Relaxed structures: Rh(111) on LaScO3(100) (orthorhombic perovskite structure)

The metal film is strained to fit the substrate, and the learned potential PET-MAD placed it. DFT then relaxed the substrate's upper half and the film's two nearest planes, with the rest of the film rigid.

The substrate's slab alone (16 La, 48 O and 16 Sc atoms), relaxed in r2SCAN+rVV10:
80
Lattice="-8.0714 0 0 0 -11.3291 0 0 0 30.0045" pbc="T T F"
O -7.952 -10.438 5.5
O -4.155 -10.438 5.501
O -7.952 -4.773 5.5
O -4.155 -4.773 5.501
O -6.054 -7.992 6.114
O -6.054 -2.327 6.114
La -2.018 -11.22 6.211
La -2.018 -5.555 6.211
Sc -7.97 -8.661 6.434
Sc -4.138 -8.661 6.433
Sc -7.97 -2.997 6.434
Sc -4.138 -2.997 6.433
O -2.018 -8.872 6.499
La -6.055 -5.694 6.536
O -2.018 -3.208 6.499
La -6.055 -0.03 6.536
O -3.653 -6.863 7.526
O -0.382 -6.863 7.526
O -3.653 -1.199 7.526
O -0.382 -1.199 7.526
O -7.659 -9.612 8.153
O -4.447 -9.61 8.154
O -7.659 -3.947 8.153
O -4.447 -3.946 8.154
La -2.019 -8.396 8.971
La -2.019 -2.731 8.971
O -6.054 -6.23 9.076
O -6.054 -0.566 9.076
Sc -8.049 -5.694 9.234
Sc -4.059 -5.694 9.233
Sc -8.049 -0.029 9.234
Sc -4.059 -0.029 9.233
O -2.018 -10.8 9.326
O -2.018 -5.135 9.326
La -6.054 -8.556 9.602
La -6.054 -2.891 9.602
O -3.618 -7.339 10.446
O -0.418 -7.339 10.446
O -3.618 -1.675 10.446
O -0.418 -1.675 10.446
O -7.654 -10.171 10.974
O -4.453 -10.171 10.974
O -7.654 -4.507 10.974
O -4.453 -4.507 10.974
La -2.019 -5.723 11.819
La -2.019 -0.059 11.819
O -6.054 -7.968 12.096
O -6.054 -2.303 12.096
Sc -4.013 -8.526 12.186
Sc -0.024 -8.526 12.186
Sc -4.013 -2.861 12.186
Sc -0.024 -2.862 12.186
O -2.019 -9.062 12.344
O -2.019 -3.398 12.344
La -6.053 -11.228 12.449
La -6.053 -5.563 12.449
O -3.626 -6.778 13.266
O -0.414 -6.78 13.267
O -3.626 -1.114 13.266
O -0.414 -1.115 13.267
O -7.69 -9.697 13.892
O -4.419 -9.696 13.892
O -7.69 -4.032 13.892
O -4.419 -4.032 13.892
La -2.018 -8.527 14.883
O -6.054 -6.039 14.921
La -2.018 -2.862 14.883
O -6.054 -0.374 14.921
Sc -3.935 -5.83 14.986
Sc -0.102 -5.83 14.986
Sc -3.935 -0.165 14.986
Sc -0.102 -0.165 14.986
La -6.054 -8.388 15.206
La -6.054 -2.723 15.206
O -2.018 -10.824 15.306
O -2.018 -5.16 15.306
O -3.917 -7.606 15.918
O -0.119 -7.606 15.918
O -3.917 -1.942 15.918
O -0.119 -1.942 15.918

The strained film alone (60 Rh atoms), relaxed in r2SCAN+rVV10:
60
Lattice="-8.0714 0 0 0 -11.3291 0 0 0 30.0045" pbc="T T F"
Rh -5.826 -10.943 18.253
Rh -3.136 -10.943 18.253
Rh -0.446 -10.943 18.253
Rh -7.441 -8.677 18.253
Rh -4.75 -8.677 18.253
Rh -2.06 -8.677 18.253
Rh -6.365 -6.411 18.253
Rh -3.674 -6.411 18.253
Rh -0.984 -6.411 18.253
Rh -7.979 -4.145 18.253
Rh -5.288 -4.145 18.253
Rh -2.598 -4.145 18.253
Rh -6.903 -1.879 18.253
Rh -4.212 -1.879 18.253
Rh -1.522 -1.879 18.253
Rh -7.177 -10.194 20.429
Rh -4.486 -10.194 20.429
Rh -1.796 -10.194 20.429
Rh -6.1 -7.928 20.429
Rh -3.41 -7.928 20.429
Rh -0.72 -7.928 20.429
Rh -7.715 -5.662 20.429
Rh -5.024 -5.662 20.429
Rh -2.334 -5.662 20.429
Rh -6.639 -3.396 20.429
Rh -3.948 -3.396 20.429
Rh -1.258 -3.396 20.429
Rh -5.562 -1.13 20.429
Rh -2.872 -1.13 20.429
Rh -0.181 -1.13 20.429
Rh -5.844 -9.444 22.588
Rh -3.154 -9.444 22.588
Rh -0.463 -9.444 22.588
Rh -7.458 -7.178 22.588
Rh -4.768 -7.178 22.588
Rh -2.078 -7.178 22.588
Rh -6.382 -4.912 22.588
Rh -3.692 -4.912 22.588
Rh -1.001 -4.912 22.588
Rh -7.997 -2.646 22.588
Rh -5.306 -2.646 22.588
Rh -2.616 -2.646 22.588
Rh -6.92 -0.381 22.588
Rh -4.23 -0.381 22.588
Rh -1.54 -0.381 22.588
Rh -5.665 -10.954 24.775
Rh -2.974 -10.954 24.775
Rh -0.284 -10.954 24.775
Rh -7.279 -8.688 24.775
Rh -4.589 -8.688 24.775
Rh -1.898 -8.688 24.775
Rh -6.203 -6.423 24.775
Rh -3.513 -6.423 24.775
Rh -0.822 -6.423 24.775
Rh -7.817 -4.157 24.775
Rh -5.127 -4.157 24.775
Rh -2.436 -4.157 24.775
Rh -6.741 -1.891 24.775
Rh -4.051 -1.891 24.775
Rh -1.36 -1.891 24.775
